Relaxed crystal structures

Sr4FeSe5 (P4/nmm), relaxed in r2SCAN:
{"group": "P4/nmm", "origin": 2, "cell": {"a": 4.376, "c": 30.963}, "sites": [["Fe", "2a", 0.75, 0.25, 0], ["Se", "2c", 0.25, 0.25, 0.0385], ["Sr", "2c", 0.25, 0.25, 0.1463], ["Se", "2c", 0.25, 0.25, 0.8573], ["Se", "2c", 0.25, 0.25, 0.2461], ["Sr", "2c", 0.25, 0.25, 0.7549], ["Sr", "2c", 0.25, 0.25, 0.3476], ["Se", "2c", 0.25, 0.25, 0.6527], ["Se", "2c", 0.25, 0.25, 0.4492], ["Sr", "2c", 0.25, 0.25, 0.5509]]}

Sr4FeSe5 (C2/m), relaxed in r2SCAN:
{"group": "C2/m", "cell": {"a": 7.661, "b": 4.378, "c": 34.746, "beta": 90.53}, "sites": [["Sr", "4i", 0.0043, 0, 0.1574], ["Sr", "4i", 0.326, 0, 0.7377], ["Sr", "4i", 0.3348, 0, 0.0525], ["Sr", "4i", 0.3438, 0, 0.3673], ["Fe", "4i", 0.3181, 0, 0.5175], ["Se", "2a", 0, 0, 0], ["Se", "2c", 0, 0, 0.5], ["Se", "4i", 0.0089, 0, 0.3147], ["Se", "4i", 0.3224, 0, 0.5837], ["Se", "4i", 0.3305, 0, 0.8951], ["Se", "4i", 0.3392, 0, 0.2098]]}

Sr4FeO5 (Pmmm), relaxed in r2SCAN:
{"group": "Pmmm", "cell": {"a": 3.584, "b": 3.791, "c": 23.419}, "sites": [["O", "1a", 0, 0, 0], ["Sr", "1f", 0.5, 0.5, 0], ["Fe", "2q", 0, 0, 0.0871], ["O", "2r", 0, 0.5, 0.0865], ["O", "2q", 0, 0, 0.1745], ["Sr", "2t", 0.5, 0.5, 0.1704], ["Sr", "2q", 0, 0, 0.2814], ["O", "2t", 0.5, 0.5, 0.2807], ["O", "2q", 0, 0, 0.3907], ["Sr", "2t", 0.5, 0.5, 0.3905], ["Sr", "1c", 0, 0, 0.5], ["O", "1h", 0.5, 0.5, 0.5]]}

Sr7Fe2Se10 (C2/m), relaxed in r2SCAN:
{"group": "C2/m", "cell": {"a": 7.639, "b": 4.44, "c": 32.648, "beta": 89.99}, "sites": [["Fe", "4i", 0.3523, 0, 0.0433], ["Se", "4i", 0.3242, 0, 0.966], ["Se", "4i", 0.3368, 0, 0.1145], ["Sr", "4i", 0.0024, 0, 0.1663], ["Se", "4i", 0.3311, 0, 0.7779], ["Sr", "4i", 0.3351, 0, 0.2777], ["Se", "4i", 0.0013, 0, 0.3333], ["Sr", "4i", 0.3325, 0, 0.6112], ["Se", "4i", 0.3338, 0, 0.4444], ["Sr", "2c", 0, 0, 0.5]]}
